Relaxed structures: Al0.8125Ga0.1875P/AlP on Al0.8125Ga0.1875P(001)

Each layer is strained to the substrate's lattice, and an alloy is one quasirandom cell.

A superlattice of the two layers (Al43Ga5P48), relaxed in r2SCAN:
96
Lattice="7.7188 0 0 0 7.7188 0 0 0 32.7816" pbc="T T T"
Al 0.001 3.861 0.679
Ga 3.861 3.861 0.682
Al 0 7.717 0.683
Al 3.86 7.717 0.683
P 1.931 0 2.047
P 5.788 0 2.047
P 1.929 3.859 2.046
P 5.791 3.857 2.046
Al 1.931 1.931 3.411
Al 5.787 1.93 3.413
Al 1.93 5.787 3.409
Ga 5.786 5.786 3.411
P 0 1.931 4.775
P 3.859 1.929 4.776
P 0 5.788 4.775
P 3.858 5.791 4.776
Al 3.861 0.001 6.142
Al 7.718 0 6.14
Ga 3.861 3.861 6.14
Al 7.717 3.86 6.139
P 5.788 0 7.508
P 1.929 3.86 7.505
P 5.79 3.86 7.506
P 1.931 7.718 7.506
Al 1.931 1.931 8.871
Al 5.787 1.932 8.871
Al 1.931 5.788 8.871
Al 5.788 5.788 8.871
P 3.86 1.929 10.237
P 7.718 1.931 10.236
P 0 5.788 10.235
P 3.86 5.79 10.236
Al 0.001 3.861 11.6
Ga 3.861 3.861 11.603
Al 0 7.718 11.601
Al 3.859 7.717 11.604
P 1.929 0 12.967
P 5.789 0.001 12.966
P 1.929 3.859 12.967
P 5.791 3.858 12.967
Al 1.931 1.93 14.332
Al 5.787 1.929 14.334
Al 1.931 5.789 14.33
Ga 5.787 5.788 14.332
P 0 1.931 15.696
P 3.859 1.93 15.699
P 0.001 5.788 15.697
P 3.858 5.789 15.699
Al 3.861 0 17.063
Al 7.717 0 17.062
Al 3.861 3.859 17.064
Al 7.717 3.86 17.063
P 5.789 0 18.43
P 1.929 3.861 18.429
P 5.789 3.86 18.431
P 1.929 7.717 18.428
Al 1.93 1.93 19.795
Al 5.789 1.93 19.796
Al 1.929 5.789 19.797
Al 5.789 5.789 19.797
P 0 1.93 21.163
P 3.859 1.93 21.163
P 0 5.789 21.164
P 3.859 5.789 21.164
Al 0 0 22.53
Al 3.859 0 22.53
Al 0 3.859 22.53
Al 3.859 3.859 22.53
P 1.93 0 23.897
P 5.789 0 23.897
P 1.93 3.859 23.897
P 5.789 3.859 23.897
Al 1.93 1.93 25.264
Al 5.789 1.93 25.264
Al 1.93 5.789 25.264
Al 5.789 5.789 25.264
P 0 1.929 26.631
P 3.859 1.93 26.631
P 0 5.789 26.631
P 3.859 5.789 26.631
Al 0 0 27.999
Al 3.859 0 27.998
Al 0 3.859 27.998
Al 3.859 3.859 27.998
P 1.931 0 29.366
P 5.788 0 29.366
P 1.93 3.859 29.365
P 5.789 3.859 29.364
Al 1.93 1.931 30.733
Al 5.789 1.931 30.732
Al 1.93 5.788 30.732
Al 5.789 5.788 30.731
P 3.861 1.928 32.098
P 7.717 1.929 32.099
P 0 5.79 32.096
P 3.86 5.79 32.096
